Relaxed structures: amorphous SiO2/HfO2 with an oxide layer of 50% Nb and 50% Pa

Each slab has the added oxide between SiO2 below and HfO2 above. Learned potentials melted, quenched and relaxed it. DFT then relaxed only its middle, for up to 12 steps.

A slab (Hf24Nb4O116Pa4Si24), relaxed in r2SCAN:
172
Lattice="10.5 0 0 0 10.5 0 0 0 30" pbc="T T F"
O 3.506 0.895 5.245
O 6.03 0.002 5.372
O 0.724 1.404 5.395
O 8.492 1.073 5.473
O 3.828 8.836 5.684
Si 4.524 10.298 5.908
Si 2.151 1.126 6.128
O 1.508 7.546 6.245
Si 7.138 0.727 6.318
Si 9.848 1.529 6.252
O 7.426 4.479 6.301
O 4.62 3.964 6.357
O 1.972 4.996 6.454
O 9.909 5.659 6.535
O 9.697 3.078 6.659
Si 2.565 8.672 6.728
O 1.912 10.171 6.849
O 6.497 2.115 6.888
Si 0.924 6.165 6.919
O 2.488 2.455 7.024
Si 6.124 3.7 6.96
Si 3.104 3.962 7.024
Si 8.919 4.444 7.007
O 4.598 0.019 7.546
O 7.571 10.186 7.501
O 9.974 0.565 7.565
O 3.237 8.404 8.202
Si 8.942 10.105 8.383
O 6.092 4.233 8.503
O 3.309 4.565 8.489
O 0.801 6.593 8.488
O 8.658 4.427 8.625
O 9.435 8.549 8.618
Si 4.135 9.627 8.831
Si 7.353 4.041 9.487
Si 10.435 7.604 9.464
O 5.51 9.176 9.613
O 7.471 2.468 9.776
O 8.727 0.106 9.851
O 3.274 10.4 9.949
Si 3.062 4.777 10.127
O 1.192 8.313 10.218
O 3.301 6.366 10.492
Si 8.001 1.268 10.669
O 9.463 7.105 10.662
O 1.576 4.454 10.783
O 7.229 4.846 10.882
O 3.946 3.804 11.092
Si 6.075 9.554 11.112
O 6.693 0.549 11.258
O 9.175 1.732 11.647
O 9.704 4.397 11.558
Nb 2.312 7.603 11.584
Si 3.382 10.414 11.583
O 7.116 8.485 11.695
O 3.23 1.425 11.995
O 4.747 9.646 12.037
Si 8.249 4.703 12.146
Si 0.655 4.897 12.051
O 0.891 6.561 12.185
O 2.312 9.405 12.233
O 10.105 9.774 12.278
Si 3.788 2.864 12.445
Pa 9.007 8.001 12.603
Si 9.845 0.802 12.792
O 5.31 2.722 12.964
O 8.368 6.036 13.069
O 7.684 3.58 13.191
O 3.488 7.142 13.178
O 0.539 1.591 13.515
O 0.758 4.579 13.618
O 8.492 0.556 13.723
O 2.914 3.279 13.723
O 5.627 5.311 13.678
Si 6.155 3.792 13.808
O 9.994 7.547 14.464
Pa 4.884 7.141 14.576
O 6.745 8.234 14.633
Hf 1.249 2.962 14.85
O 3.994 9.481 15.196
O 6.366 3.229 15.328
Pa 8.193 1.748 15.401
O 9.866 3.536 15.405
Pa 9.832 5.797 15.616
O 10.039 0.709 15.892
O 7.867 5.439 15.864
O 2.042 4.614 16.129
O 5.089 5.569 16.24
O 3.072 7.165 16.174
Si 6.969 8.86 16.17
O 7.133 10.481 16.154
Nb 3.282 8.939 16.741
O 1.589 2.063 16.825
O 8.256 8.11 16.784
O 5.53 8.257 16.861
O 1.656 9.908 17.038
Si 0.656 0.701 17.065
Hf 6.675 4.439 17.111
O 8.177 2.73 17.227
Nb 3.48 5.028 17.192
O 4.848 3.562 17.604
O 9.897 6.168 17.619
O 0.009 0.98 18.603
O 6.792 6.127 18.57
O 3.661 6.321 18.636
Hf 8.77 7.603 18.673
O 3.844 9.119 18.66
O 2.802 4.04 18.793
O 10.262 8.785 18.805
O 3.45 1.33 18.922
O 6.899 1.13 18.995
O 7.011 8.749 19.025
O 6.958 3.635 19.075
O 10.398 3.626 19.076
Hf 5.297 7.649 19.112
Hf 1.672 2.335 19.157
Hf 5.221 2.222 19.307
Hf 8.649 2.295 19.256
O 8.866 6.024 20.255
Hf 3.332 5.132 20.431
Hf 6.94 5.08 20.435
O 1.403 6.005 20.384
Hf 10.486 9.956 20.371
Hf 3.362 10.2 20.408
Nb 10.449 4.915 20.477
Hf 6.998 10.156 20.457
O 8.812 0.806 20.566
O 1.601 0.866 20.573
O 5.189 6.146 20.618
O 5.152 0.776 20.75
O 4.985 3.615 20.773
O 5.159 8.763 20.847
O 1.667 3.542 20.915
O 8.631 3.561 20.914
O 8.697 8.779 20.911
O 1.733 8.888 20.898
O 3.399 4.703 22.521
O 6.903 4.702 22.517
O 10.413 4.702 22.521
O 3.407 9.951 22.529
O 6.911 9.952 22.531
O 10.412 9.953 22.525
O 3.41 2.175 22.722
O 6.915 2.177 22.719
O 10.413 2.176 22.724
O 3.406 7.427 22.723
O 6.908 7.426 22.714
O 10.407 7.427 22.717
Hf 1.661 3.293 23.01
Hf 5.16 3.292 23.003
Hf 8.664 3.291 23.006
Hf 1.656 8.544 23.01
Hf 5.158 8.544 23.013
Hf 8.659 8.544 23.009
Hf 3.412 0.706 24.113
Hf 6.913 0.709 24.113
Hf 10.413 0.705 24.113
Hf 3.404 5.954 24.107
Hf 6.905 5.956 24.102
Hf 10.407 5.958 24.107
O 1.663 1.855 24.54
O 5.164 1.856 24.532
O 8.662 1.856 24.54
O 1.657 4.664 24.483
O 5.154 4.663 24.472
O 8.657 4.665 24.473
O 1.653 7.106 24.536
O 5.158 7.103 24.535
O 8.654 7.106 24.534
O 1.659 9.913 24.485
O 5.161 9.914 24.486
O 8.666 9.913 24.483

A slab (Hf24Nb4O116Pa4Si24), relaxed in r2SCAN:
172
Lattice="10.5 0 0 0 10.5 0 0 0 30" pbc="T T F"
O 4.682 3.587 5.383
O 3.889 1.062 5.468
O 7.399 4.626 5.495
O 5.248 6.187 5.461
O 4.439 8.883 5.558
O 2.062 2.992 5.82
O 0.279 1.008 5.9
Si 5.783 4.693 5.879
Si 3.622 2.554 6.107
O 9.86 3.636 6.072
O 9.553 6.292 6.23
O 8.658 9.953 6.156
Si 5.192 7.603 6.256
Si 4.602 10.347 6.265
O 6.201 0.14 6.432
Si 0.587 2.57 6.392
Si 8.778 4.847 6.396
O 6.732 8.081 6.533
O 0.325 8.695 6.667
Si 10.162 10.208 6.697
Si 7.301 9.563 6.935
Si 10.303 7.266 7.321
O 5.727 4.439 7.471
O 4.367 7.405 7.626
O 3.867 2.398 7.726
O 4.069 10.345 7.81
O 8.222 4.952 7.943
O 1.017 6.368 7.937
O 0.714 2.523 8.008
O 10.142 0.188 8.252
O 7.586 9.566 8.538
Si 6.739 4.906 8.629
O 9.318 7.638 8.565
Si 4.22 1.172 8.752
Si 10.347 1.604 9.019
Si 4.479 6.776 9.099
O 8.954 2.397 9.262
O 5.932 6.106 9.266
O 5.727 1.267 9.362
O 3.208 5.825 9.354
Si 1.632 6.203 9.453
Si 8.437 8.609 9.516
O 6.844 3.842 9.826
O 3.178 1.095 9.977
O 4.7 8.015 10.166
O 1.557 7.609 10.268
Si 8.136 3.13 10.442
O 0.879 5.067 10.367
O 7.409 7.778 10.425
O 0.315 1.157 10.521
O 9.237 9.564 10.5
Si 6.14 1.029 10.914
Si 6.025 8.348 11.065
O 9.023 4.269 11.173
O 6.298 9.957 11.237
O 7.457 1.92 11.371
Si 10.126 10.486 11.459
Si 3.438 1.032 11.583
Si 10.287 5.217 11.58
O 4.952 1.592 11.84
O 10.121 6.848 11.752
Si 0.959 7.821 11.774
O 0.71 9.413 12.028
O 3.34 10.032 12.172
O 2.463 2.052 12.353
O 5.866 7.623 12.491
O 9.315 0.571 12.696
O 1.959 7.513 13.006
O 0.128 4.766 13.116
Hf 8.023 1.45 13.931
O 8.301 3.346 13.865
Si 2.569 2.194 13.969
O 7.85 5.929 14.124
Pa 2.696 9.28 14.079
Nb 6.215 6.976 14.247
O 3.407 3.51 14.377
O 5.146 5.52 14.439
O 1.024 2.279 14.469
Nb 9.313 4.82 14.523
O 3.251 0.836 14.579
O 7.731 8.531 14.673
O 0.833 10.171 14.828
O 6.327 1.146 14.879
O 4.756 8.401 14.892
Si 0.378 1.099 15.396
O 9.238 1.209 15.501
O 9.968 6.562 15.642
Nb 4.115 4.365 15.931
O 2.361 8.292 15.948
O 9.671 3.924 16.089
O 3.66 6.178 16.317
O 6.464 6.993 16.304
Pa 8.443 8.228 16.493
Hf 5.614 1.062 16.71
O 5.788 4.33 16.782
O 0.776 1.559 16.91
O 3.989 2.438 16.854
O 2.287 4.336 16.943
Pa 1.206 6.759 16.942
Pa 4.605 7.947 17.025
O 6.798 9.707 17.231
O 10.335 8.604 17.365
O 4.185 10.042 17.442
O 7.28 1.767 17.551
Hf 9.213 2.617 17.633
Hf 2.2 2.625 17.918
O 8.207 6.8 18.238
Hf 6.731 5.144 18.365
O 2.657 7.376 18.388
O 8.361 4.088 18.546
O 9.282 0.803 18.666
O 5.37 6.754 18.748
O 0.355 6.399 18.759
O 2.088 0.271 18.931
O 5.304 1.185 18.948
O 0.381 3.14 18.923
Hf 7.347 0.123 19.083
Nb 3.869 10.271 19.485
O 8.66 9.1 19.632
Hf 0.19 10.23 19.57
O 5.838 4.018 19.695
O 5.761 9.287 19.696
O 2.757 3.106 19.85
Hf 9.146 7.189 19.958
Hf 1.933 6.998 20.282
O 0.463 8.383 20.448
O 3.47 8.68 20.402
Hf 5.49 2.367 20.618
Hf 5.376 7.506 20.598
O 7.114 1.226 20.814
Hf 1.086 3.263 20.778
O 7.283 6.607 20.793
O 0.386 1.197 20.9
O 3.754 6.222 20.948
O 3.914 0.967 20.96
O 0.527 5.536 20.96
O 2.017 4.447 22.559
O 5.515 4.447 22.558
O 9.011 4.448 22.561
O 2.026 9.697 22.555
O 5.527 9.697 22.56
O 9.022 9.699 22.556
O 2.019 1.726 22.749
O 5.52 1.725 22.756
O 9.019 1.729 22.753
O 2.02 6.976 22.753
O 5.522 6.976 22.755
O 9.021 6.976 22.754
Hf 0.269 0.614 23.035
Hf 3.769 0.612 23.039
Hf 7.27 0.612 23.042
Hf 0.269 5.863 23.042
Hf 3.77 5.863 23.04
Hf 7.269 5.861 23.043
Hf 2.017 3.198 24.142
Hf 5.516 3.2 24.144
Hf 9.016 3.199 24.146
Hf 5.524 8.449 24.145
Hf 9.023 8.45 24.142
Hf 2.023 8.45 24.141
O 0.262 4.494 24.515
O 3.765 4.497 24.516
O 7.26 4.494 24.519
O 0.272 9.745 24.508
O 3.774 9.748 24.516
O 7.275 9.745 24.518
O 0.269 2.051 24.566
O 3.764 2.054 24.565
O 7.268 2.052 24.57
O 0.273 7.303 24.569
O 3.772 7.306 24.565
O 7.274 7.302 24.57

A slab (Hf24Nb4O116Pa4Si24), relaxed in r2SCAN:
172
Lattice="10.5 0 0 0 10.5 0 0 0 30" pbc="T T F"
O 6.951 3.549 5.395
O 6.337 0.711 5.465
O 8.089 6.135 5.721
O 4.456 2.57 5.766
O 9.718 8.455 5.778
Si 6.037 2.273 5.907
O 7.079 8.586 5.947
O 1.895 8.942 5.929
O 0.237 0.528 6.072
Si 8.378 7.651 6.313
O 2.039 2.406 6.402
Si 7.242 4.876 6.368
Si 0.393 9.435 6.371
O 4.548 9.423 6.437
Si 6.135 9.835 6.387
O 3.613 6.975 6.457
O 5.799 5.492 6.761
Si 3.227 8.515 6.785
O 9.952 2.892 6.893
Si 0.662 1.818 6.978
Si 3.451 2.865 7.022
O 3.433 4.455 7.304
Si 4.321 5.8 7.327
O 6.229 2.314 7.504
O 8.01 4.345 7.712
O 8.595 7.397 7.9
O 6.647 10.227 7.884
O 0.296 9.447 7.984
Si 8.977 3.139 8.176
O 3.767 2.085 8.439
O 2.76 8.645 8.358
Si 6.831 1.205 8.505
O 0.946 1.65 8.589
O 8.358 1.677 8.607
O 4.397 6.359 8.824
Si 1.286 8.733 9.046
O 0.512 7.299 9.223
Si 9.398 7.072 9.279
O 9.796 3.293 9.572
O 9.134 5.528 9.698
O 5.972 1.538 9.836
Si 4.579 2.404 9.818
Si 0.595 2.433 9.959
O 4.816 4.008 10.044
Si 4.387 5.578 10.243
O 1.654 3.562 10.423
O 1.271 9.459 10.469
O 2.935 5.715 10.929
O 9.068 7.511 10.886
O 3.721 1.788 11.023
O 0.452 1.36 11.159
O 5.42 6.414 11.171
Si 9.374 5.897 11.283
Si 1.775 4.752 11.517
O 0.399 5.579 11.735
Si 1.013 10.445 11.729
O 5.11 10.306 12.08
Si 3.857 0.831 12.314
O 8.42 5.131 12.308
O 7.882 10.356 12.442
O 2.448 0.065 12.461
Si 5.53 6.84 12.719
O 10.455 9.932 12.838
O 2.241 4.144 12.945
Si 6.414 9.826 12.89
O 6.452 8.178 12.955
O 4.153 7.253 13.441
O 6.19 5.58 13.488
O 4.108 1.741 13.617
Si 9.049 10.165 13.61
Si 7.608 4.808 13.67
O 7.491 3.239 14.028
O 6.316 10.349 14.43
O 8.596 8.864 14.507
O 9.106 0.955 14.646
Pa 3.08 3.305 14.704
O 8.348 5.561 14.916
O 1.983 8.359 14.923
O 1.47 1.908 15.095
O 5.159 3.558 15.135
O 3.463 5.456 15.345
Nb 3.6 7.411 15.294
Pa 6.654 1.89 15.544
Pa 6.946 8.462 15.834
O 4.62 8.964 16
O 10.301 3.879 16.14
O 5.579 6.66 16.072
O 0.182 6.809 16.243
O 5.012 1.187 16.405
Pa 10.441 1.56 16.368
Nb 9.463 5.489 16.455
Nb 1.036 8.589 16.599
O 10.144 9.787 16.599
Hf 5.074 4.844 16.755
O 3.275 3.435 16.91
O 7.279 10.239 16.855
O 2.081 10.278 16.88
O 6.757 3.643 16.983
O 2.733 7.268 17.024
O 8.123 7.159 17.062
O 8.693 2.013 17.352
Hf 3.873 10.352 17.502
O 9.13 5.141 18.384
O 0.993 2.077 18.521
O 4.051 5.233 18.55
O 1.055 8.209 18.569
O 6.468 8.583 18.717
O 3.706 1.466 18.787
Hf 2.749 3.36 18.842
O 1.502 5.12 18.84
O 6.626 5.264 18.811
O 3.785 8.787 18.807
O 6.55 1.642 18.881
Hf 7.721 3.392 18.885
Hf 7.654 10.36 18.889
Hf 2.727 6.902 19.022
Hf 7.888 6.992 19.125
O 8.955 8.835 19.282
O 9.203 0.874 19.747
O 9.44 3.35 20.158
Hf 0.074 5.041 20.228
Nb 0.253 1.669 20.259
Hf 5.297 5.178 20.337
Hf 0.121 8.513 20.314
Hf 5.113 1.578 20.358
O 4.127 3.441 20.373
O 9.447 6.715 20.427
Hf 5.159 8.712 20.36
O 4.131 6.878 20.52
O 6.697 3.482 20.711
O 6.727 10.312 20.719
O 1.045 10.424 20.685
O 1.428 3.318 20.75
O 1.457 6.94 20.751
O 6.673 6.917 20.792
O 4.216 10.396 20.812
O 0.279 1.646 22.415
O 5.527 1.646 22.421
O 0.279 5.147 22.416
O 5.528 5.146 22.422
O 0.279 8.645 22.417
O 5.529 8.645 22.421
O 2.806 1.641 22.617
O 8.054 1.641 22.617
O 2.806 5.141 22.615
O 8.055 5.142 22.616
O 2.807 8.641 22.613
O 8.057 8.64 22.617
Hf 1.694 3.391 22.9
Hf 6.942 3.392 22.905
Hf 1.694 6.891 22.899
Hf 6.943 6.891 22.905
Hf 1.694 10.391 22.9
Hf 6.943 10.39 22.906
Hf 4.279 1.64 24.006
Hf 9.531 1.641 24.001
Hf 4.278 5.14 24.005
Hf 9.53 5.141 24.002
Hf 4.279 8.64 24.004
Hf 9.531 8.639 24.003
O 0.326 3.392 24.372
O 3.134 3.392 24.427
O 5.575 3.393 24.379
O 8.386 3.392 24.427
O 0.327 6.894 24.374
O 3.133 6.891 24.427
O 5.574 6.894 24.379
O 8.385 6.89 24.43
O 0.326 10.395 24.373
O 3.134 10.391 24.428
O 5.574 10.393 24.378
O 8.386 10.391 24.429

A slab (Hf24Nb4O116Pa4Si24), relaxed in r2SCAN:
172
Lattice="10.5 0 0 0 10.5 0 0 0 30" pbc="T T F"
O 7.549 8.555 5.287
O 10.416 8.448 5.424
O 9.002 6.321 5.468
O 5.518 10.246 5.631
O 6.22 2.295 5.818
Si 8.935 7.883 5.828
O 3.552 1.296 5.928
O 8.865 1.651 6.011
O 2.268 9.375 6.04
O 2.024 6.709 6.081
O 0.997 1.225 6.157
O 0.493 4.634 6.226
Si 5.123 1.172 6.309
O 8.237 4.099 6.278
Si 1.264 8.144 6.327
Si 6.49 9.203 6.366
Si 7.66 2.62 6.53
Si 9.44 5.14 6.496
Si 2.34 0.419 6.562
Si 1.809 5.321 6.947
Si 10.136 1.412 6.982
O 3.163 4.462 7.249
O 5.609 8.139 7.221
O 8.773 8.165 7.436
O 7.305 10.165 7.414
O 9.89 0.076 7.86
O 5.156 1.197 7.946
O 0.75 8.021 7.876
O 10.246 2.674 8.01
O 9.471 5.821 7.974
O 7.465 2.416 8.134
Si 8.641 9.618 8.138
O 2.434 0.303 8.172
O 1.423 5.681 8.5
O 5.323 3.706 8.647
Si 4.047 4.688 8.641
O 4.529 6.225 8.653
Si 0.167 6.698 8.673
Si 5.025 7.752 8.697
Si 6.013 2.256 8.843
O 3.753 8.69 9.114
Si 3.36 10.225 9.333
Si 10.284 2.851 9.632
O 8.399 9.472 9.701
O 6.241 7.885 9.755
O 3.279 4.321 10.008
O 1.319 2.566 10.072
O 10.33 7.217 10.134
O 9.908 4.339 10.229
O 6.118 1.781 10.356
O 9.274 1.843 10.413
O 3.716 0.455 10.602
Si 7.304 8.725 10.644
Si 2.327 3.469 10.994
O 6.474 9.838 11.424
Si 9.811 7.492 11.644
O 8.222 7.829 11.62
Si 6.227 0.901 11.716
Si 10.293 4.559 11.825
O 1.406 4.475 11.883
O 3.127 2.549 12
Si 9.136 1.826 12.054
O 0.237 8.622 12.336
O 9.933 6.043 12.415
O 7.586 1.477 12.462
O 10.141 0.701 12.573
O 9.555 3.32 12.581
O 2.189 0.049 12.759
O 5.026 0.954 12.791
Si 3.363 1.224 12.905
Si 0.664 10.057 13.116
O 2.246 7.01 14.314
O 3.283 1.7 14.433
O 5.634 7.353 14.512
O 6.355 3.21 14.593
O 0.369 9.75 14.656
O 7.931 10.049 14.903
O 8.655 7.457 14.984
Pa 6.655 1.513 15.208
O 3.755 4.572 15.22
Pa 0.315 6.952 15.156
O 9.085 1.976 15.431
O 9.952 4.98 15.488
Nb 6.974 8.285 15.477
O 5.511 9.89 15.632
Pa 3.87 6.583 15.699
O 1.267 3.143 15.945
Nb 3.043 2.891 15.991
O 3.291 8.578 16.42
Pa 9.505 10.401 16.426
O 4.854 1.606 16.587
Nb 9.676 3.484 16.572
O 1.827 6.198 16.637
O 0.369 8.287 16.733
O 2.558 0.96 16.998
O 6.038 7.584 16.984
Nb 4.201 10.309 16.98
O 7.528 0.959 17.162
O 8.137 8.896 17.194
O 7.998 3.933 17.305
O 10.336 1.412 17.681
O 3.341 3.641 17.698
Hf 1.944 7.967 18.107
O 10.446 4.103 18.25
O 3.546 6.488 18.347
O 5.479 9.967 18.525
O 3.035 9.7 18.62
Hf 1.97 4.72 18.705
Hf 1.641 0.865 18.842
Hf 6.99 8.196 18.804
O 0.509 9.615 18.776
O 5.677 2.838 18.9
O 0.932 6.5 19.004
Hf 6.879 1.135 19.079
O 6.325 6.212 19.062
Hf 7.11 4.337 19.168
O 1.588 2.787 19.434
O 8.236 2.427 19.664
O 8.732 7.693 19.652
O 7.922 10.038 19.691
O 3.255 1.062 20.24
Hf 10.111 3.03 20.174
O 8.703 4.793 20.234
Hf 4.53 6.378 20.2
O 3.331 4.666 20.264
Hf 9.76 9.61 20.344
Hf 4.309 2.857 20.383
Hf 10.005 6.342 20.385
Hf 4.288 9.723 20.364
O 3.299 7.99 20.456
O 0.207 0.995 20.641
O 5.837 8.224 20.633
O 5.727 1.045 20.823
O 5.787 4.474 20.849
O 0.673 4.653 20.845
O 0.433 8.105 20.949
O 4.595 2.84 22.461
O 9.848 2.844 22.451
O 4.597 6.337 22.46
O 9.848 6.336 22.45
O 4.601 9.837 22.459
O 9.851 9.835 22.45
O 1.878 9.832 22.649
O 1.875 2.832 22.652
O 7.122 2.836 22.656
O 1.875 6.332 22.655
O 7.124 6.335 22.656
O 7.125 9.835 22.651
Hf 0.765 1.081 22.934
Hf 6.012 1.084 22.944
Hf 0.762 4.582 22.938
Hf 6.01 4.586 22.946
Hf 0.765 8.081 22.935
Hf 6.013 8.085 22.944
Hf 3.346 2.831 24.045
Hf 8.6 2.835 24.038
Hf 3.347 6.331 24.045
Hf 8.601 6.333 24.039
Hf 3.348 9.831 24.042
Hf 8.601 9.833 24.036
O 4.643 1.085 24.416
O 9.895 1.087 24.404
O 4.641 4.586 24.419
O 9.894 4.587 24.412
O 4.643 8.084 24.416
O 9.895 8.083 24.407
O 2.201 1.08 24.466
O 7.456 1.084 24.466
O 2.2 4.58 24.468
O 7.453 4.585 24.469
O 2.201 8.083 24.466
O 7.455 8.086 24.467

A slab (Hf24Nb4O116Pa4Si24), relaxed in r2SCAN:
172
Lattice="10.5 0 0 0 10.5 0 0 0 30" pbc="T T F"
O 5.884 4.93 5.384
O 6.747 2.186 5.47
O 7.482 9.965 5.537
O 4.007 6.961 5.669
O 6.456 7.503 5.682
O 4.28 2.982 5.833
O 2.08 8.963 5.877
O 2.395 1.121 5.952
Si 5.82 3.424 6.04
O 1.711 3.65 6.036
O 1.597 6.34 6.006
Si 5.43 6.338 6.112
Si 7.099 0.85 6.337
Si 7.484 8.54 6.348
Si 2.645 7.499 6.358
O 8.898 7.745 6.395
Si 2.865 2.581 6.473
O 9.919 5.189 6.456
Si 1.023 4.974 6.647
Si 1.762 10.338 6.707
O 0.201 0.15 7.037
O 5.765 0.5 7.236
Si 9.241 6.435 7.285
O 8.332 1.097 7.357
O 6.34 3.605 7.581
O 5.428 6.012 7.727
O 7.07 8.876 7.896
O 7.943 5.783 7.976
O 2.886 7.628 7.963
O 3.097 2.569 8.073
Si 9.657 0.679 8.167
O 1.308 4.886 8.249
O 2.472 10.2 8.151
Si 6.574 5.019 8.364
O 10.321 6.966 8.406
Si 6.027 9.979 8.487
Si 3.154 8.936 8.885
O 10.076 2.051 8.961
O 4.735 9.194 9.015
Si 0.539 5.827 9.313
O 9.499 10.065 9.365
O 6.688 0.307 9.664
Si 3.209 2.545 9.682
O 6.508 4.757 9.938
O 9.763 5.143 10.037
O 1.76 2.971 10.264
O 4.352 3.496 10.289
O 2.411 8.733 10.282
O 3.55 1.083 10.362
Si 0.297 2.324 10.414
O 1.581 6.211 10.464
Si 5.794 3.765 11.016
Si 9.732 10.254 10.978
O 0.38 0.889 11.135
Si 6.79 0.748 11.198
O 6.631 2.362 11.227
O 10.012 3.166 11.538
O 8.277 0.17 11.648
Si 9.542 4.702 11.573
O 0.128 9.061 11.685
Si 1.792 8.897 11.753
Si 3.891 0.637 11.885
O 5.461 0.12 11.961
O 8.053 4.75 12.087
Si 1.605 6.055 12.081
O 2.824 9.997 12.416
O 5.554 4.44 12.473
O 0.021 5.694 12.498
O 2.642 4.963 12.552
O 1.919 7.547 12.648
O 3.764 1.777 13.032
O 7.768 6.949 13.501
Nb 7.031 5.106 13.724
Hf 3.112 3.575 13.882
O 1.316 3.307 14.356
Pa 9.461 7.038 14.615
O 8.955 9.522 14.619
O 8.727 4.924 14.663
O 6.41 3.632 14.911
O 5.849 6.097 14.948
O 6.353 0.181 15.024
Pa 4.191 0.298 15.19
O 2.209 0.14 15.372
O 10.02 1.652 15.416
O 3.592 4.858 15.366
O 0.602 5.923 15.384
O 4.272 8.552 15.508
Si 7.645 9.854 15.533
O 0.548 8.344 15.573
O 3.939 2.403 15.702
O 7.111 8.337 15.894
Pa 0.078 3.772 16.03
Nb 5.202 4.376 16.134
Pa 0.11 10.418 16.121
Nb 5.511 7.55 16.417
O 9.125 6.623 16.862
O 8.355 10.428 16.871
O 1.481 2.652 17.169
O 8.866 3.469 17.167
Hf 0.606 7.064 17.278
O 4.226 0.335 17.354
O 5.566 5.844 17.37
O 5.115 3.36 17.747
O 0.973 5.136 17.817
O 10.307 9.154 17.838
Hf 3.287 2.279 17.898
O 4.984 8.245 18.159
O 2.111 8.012 18.472
O 2.115 0.63 18.616
O 7.562 7.98 18.659
O 7.098 0.91 18.76
Hf 3.423 9.533 18.791
Hf 8.401 6.02 18.875
Hf 8.594 9.798 18.924
Hf 8.377 2.826 18.981
O 7.063 4.444 18.971
O 9.695 1.239 19.096
O 3.178 4.036 19.123
O 10.192 6.863 19.236
O 9.63 4.243 19.651
Hf 5.169 4.307 19.744
O 4.554 1.932 19.797
Hf 1.232 4.495 19.791
O 4.937 6.177 20.123
Hf 6.056 7.836 20.107
Hf 0.82 0.775 20.178
O 4.847 9.687 20.212
Nb 6 0.87 20.274
Hf 0.937 7.976 20.26
O 10.071 9.53 20.364
O 1.552 2.608 20.575
O 7.553 6.451 20.64
O 2.179 9.621 20.622
O 7.311 9.688 20.645
O 7.158 2.478 20.701
O 1.877 6.16 20.682
O 0.824 0.893 22.3
O 6.075 0.891 22.302
O 0.82 4.381 22.31
O 6.071 4.38 22.304
O 0.822 7.879 22.299
O 6.073 7.881 22.297
O 3.348 0.884 22.491
O 8.598 0.887 22.498
O 3.345 4.38 22.504
O 8.596 4.384 22.507
O 3.344 7.877 22.488
O 8.595 7.885 22.495
Hf 2.228 2.631 22.79
Hf 7.48 2.635 22.792
Hf 2.228 6.128 22.789
Hf 7.48 6.133 22.786
Hf 2.232 9.631 22.777
Hf 7.483 9.635 22.785
Hf 4.814 0.88 23.881
Hf 10.068 0.885 23.884
Hf 4.816 4.378 23.887
Hf 10.064 4.383 23.893
Hf 4.813 7.878 23.876
Hf 10.064 7.884 23.882
O 0.856 9.635 24.244
O 6.104 9.632 24.248
O 0.856 2.63 24.263
O 3.665 2.626 24.316
O 6.104 2.632 24.261
O 8.916 2.633 24.32
O 0.855 6.135 24.261
O 3.666 6.133 24.312
O 6.104 6.132 24.253
O 8.915 6.139 24.314
O 3.665 9.629 24.302
O 8.917 9.634 24.313
